Relaxed structures from a DFT study of these cases:
- bulk tetragonal (P4mm) PbTiO3; stress-free
- bulk cubic perovskite SrVO3; stress-free
- a shorted capacitor of tetragonal (P4mm) PbTiO3 (001) between VO2-ended SrVO3(001) electrodes; 17 cation planes thick, ending in PbO, cubic perovskite SrVO3 strained to fit the film, abrupt single-domain model

They can include metastable forms, forms that only their symmetry keeps from distorting, and reference structures, such as a clean host or a free molecule. Many lattices were held, and may come from another functional. Learned potentials proposed many of the starting structures, and made any amorphous part.

A periodic stack of film and electrode (36 O, 9 Pb, 3 Sr, 8 Ti and 4 V atoms), relaxed in r2SCAN+rVV10 with its third lattice vector free:
60
Lattice="3.8785 0 0 0 3.8785 0 0 0 47.9497" pbc="T T T"
O 1.939 0 1.655
O 0 1.939 1.655
Ti 1.939 1.939 1.93
O 1.939 1.939 3.73
Pb 0 0 4.074
O 1.939 0 5.746
O 0 1.939 5.746
Ti 1.939 1.939 6.018
O 1.939 1.939 7.821
Pb 0 0 8.167
O 1.939 0 9.838
O 0 1.939 9.838
Ti 1.939 1.939 10.11
O 1.939 1.939 11.913
Pb 0 0 12.259
O 1.939 0 13.929
O 0 1.939 13.929
Ti 1.939 1.939 14.199
O 1.939 1.939 16.003
Pb 0 0 16.349
O 1.939 0 18.019
O 0 1.939 18.019
Ti 1.939 1.939 18.29
O 1.939 1.939 20.093
Pb 0 0 20.441
O 1.939 0 22.111
O 0 1.939 22.111
Ti 1.939 1.939 22.38
O 1.939 1.939 24.187
Pb 0 0 24.526
O 1.939 0 26.199
O 0 1.939 26.199
Ti 1.939 1.939 26.454
O 1.939 1.939 28.274
Pb 0 0 28.581
O 1.939 0 30.278
O 0 1.939 30.278
Ti 1.939 1.939 30.488
O 1.939 1.939 32.338
Pb 0 0 32.583
O 1.939 0 34.338
O 0 1.939 34.338
V 1.939 1.939 34.403
Sr 0 0 36.33
O 1.939 1.939 36.256
O 1.939 0 38.154
O 0 1.939 38.154
V 1.939 1.939 38.181
O 1.939 1.939 40.048
Sr 0 0 40.099
O 1.939 0 41.948
O 0 1.939 41.948
V 1.939 1.939 41.985
O 1.939 1.939 43.834
Sr 0 0 43.926
O 1.939 0 45.69
O 0 1.939 45.69
V 1.939 1.939 45.806
O 1.939 1.939 47.58
Pb 0 0 47.917
